Relaxed structures: Zr3TaSn2

In Zr3TaSn2, every Sn atom was replaced by Si, Ga or Ge. Each began in the structure of Zr3TaSn2, and the atoms and the lattice relaxed within its symmetry.

Zr3TaSn2 (P-3m1), relaxed in SG4 (VASP):
{"group": "P-3m1", "cell": {"a": 4.921, "c": 5.921}, "sites": [["Sn", "2d", "1/3", "2/3", 0.7775], ["Ta", "1b", 0, 0, 0.5], ["Zr", "1a", 0, 0, 0], ["Zr", "2d", "1/3", "2/3", 0.2925]]}

Zr3TaSi2 (P-3m1), relaxed in PBEsol (VASP):
{"group": "P-3m1", "cell": {"a": 4.696, "c": 5.608}, "sites": [["Si", "2d", "1/3", "2/3", 0.7573], ["Ta", "1b", 0, 0, 0.5], ["Zr", "1a", 0, 0, 0], ["Zr", "2d", "1/3", "2/3", 0.272]]}

Zr3TaSi2 (P-3m1), relaxed in SG4 (VASP):
{"group": "P-3m1", "cell": {"a": 4.695, "c": 5.611}, "sites": [["Si", "2d", "1/3", "2/3", 0.7572], ["Ta", "1b", 0, 0, 0.5], ["Zr", "1a", 0, 0, 0], ["Zr", "2d", "1/3", "2/3", 0.2719]]}

Zr3TaGa2 (P-3m1), relaxed in PBEsol (VASP):
{"group": "P-3m1", "cell": {"a": 4.772, "c": 5.651}, "sites": [["Ga", "2d", "1/3", "2/3", 0.7598], ["Ta", "1b", 0, 0, 0.5], ["Zr", "1a", 0, 0, 0], ["Zr", "2d", "1/3", "2/3", 0.2709]]}

Zr3TaGa2 (P-3m1), relaxed in SG4 (VASP):
{"group": "P-3m1", "cell": {"a": 4.775, "c": 5.661}, "sites": [["Ga", "2d", "1/3", "2/3", 0.7598], ["Ta", "1b", 0, 0, 0.5], ["Zr", "1a", 0, 0, 0], ["Zr", "2d", "1/3", "2/3", 0.2713]]}

Zr3TaGe2 (P-3m1), relaxed in PBEsol (VASP):
{"group": "P-3m1", "cell": {"a": 4.745, "c": 5.658}, "sites": [["Ge", "2d", "1/3", "2/3", 0.7637], ["Ta", "1b", 0, 0, 0.5], ["Zr", "1a", 0, 0, 0], ["Zr", "2d", "1/3", "2/3", 0.2777]]}

Zr3TaGe2 (P-3m1), relaxed in SG4 (VASP):
{"group": "P-3m1", "cell": {"a": 4.745, "c": 5.663}, "sites": [["Ge", "2d", "1/3", "2/3", 0.7633], ["Ta", "1b", 0, 0, 0.5], ["Zr", "1a", 0, 0, 0], ["Zr", "2d", "1/3", "2/3", 0.2773]]}

Zr3TaGa2 (P-3m1), held on the lattice of Zr3TaSn2, relaxed in r2SCAN (VASP):
{"group": "P-3m1", "cell": {"a": 4.968, "c": 5.971}, "sites": [["Ga", "2d", "1/3", "2/3", 0.7631], ["Ta", "1b", 0, 0, 0.5], ["Zr", "1a", 0, 0, 0], ["Zr", "2d", "1/3", "2/3", 0.2825]]}

Zr3TaGa2 (P-3m1), held on the lattice of Zr3TaSn2, relaxed in PBEsol (VASP):
{"group": "P-3m1", "cell": {"a": 4.918, "c": 5.917}, "sites": [["Ga", "2d", "1/3", "2/3", 0.7629], ["Ta", "1b", 0, 0, 0.5], ["Zr", "1a", 0, 0, 0], ["Zr", "2d", "1/3", "2/3", 0.2808]]}

Zr3TaGa2 (P-3m1), held on the lattice of Zr3TaSn2, relaxed in SG4 (VASP):
{"group": "P-3m1", "cell": {"a": 4.921, "c": 5.92}, "sites": [["Ga", "2d", "1/3", "2/3", 0.7627], ["Ta", "1b", 0, 0, 0.5], ["Zr", "1a", 0, 0, 0], ["Zr", "2d", "1/3", "2/3", 0.2806]]}
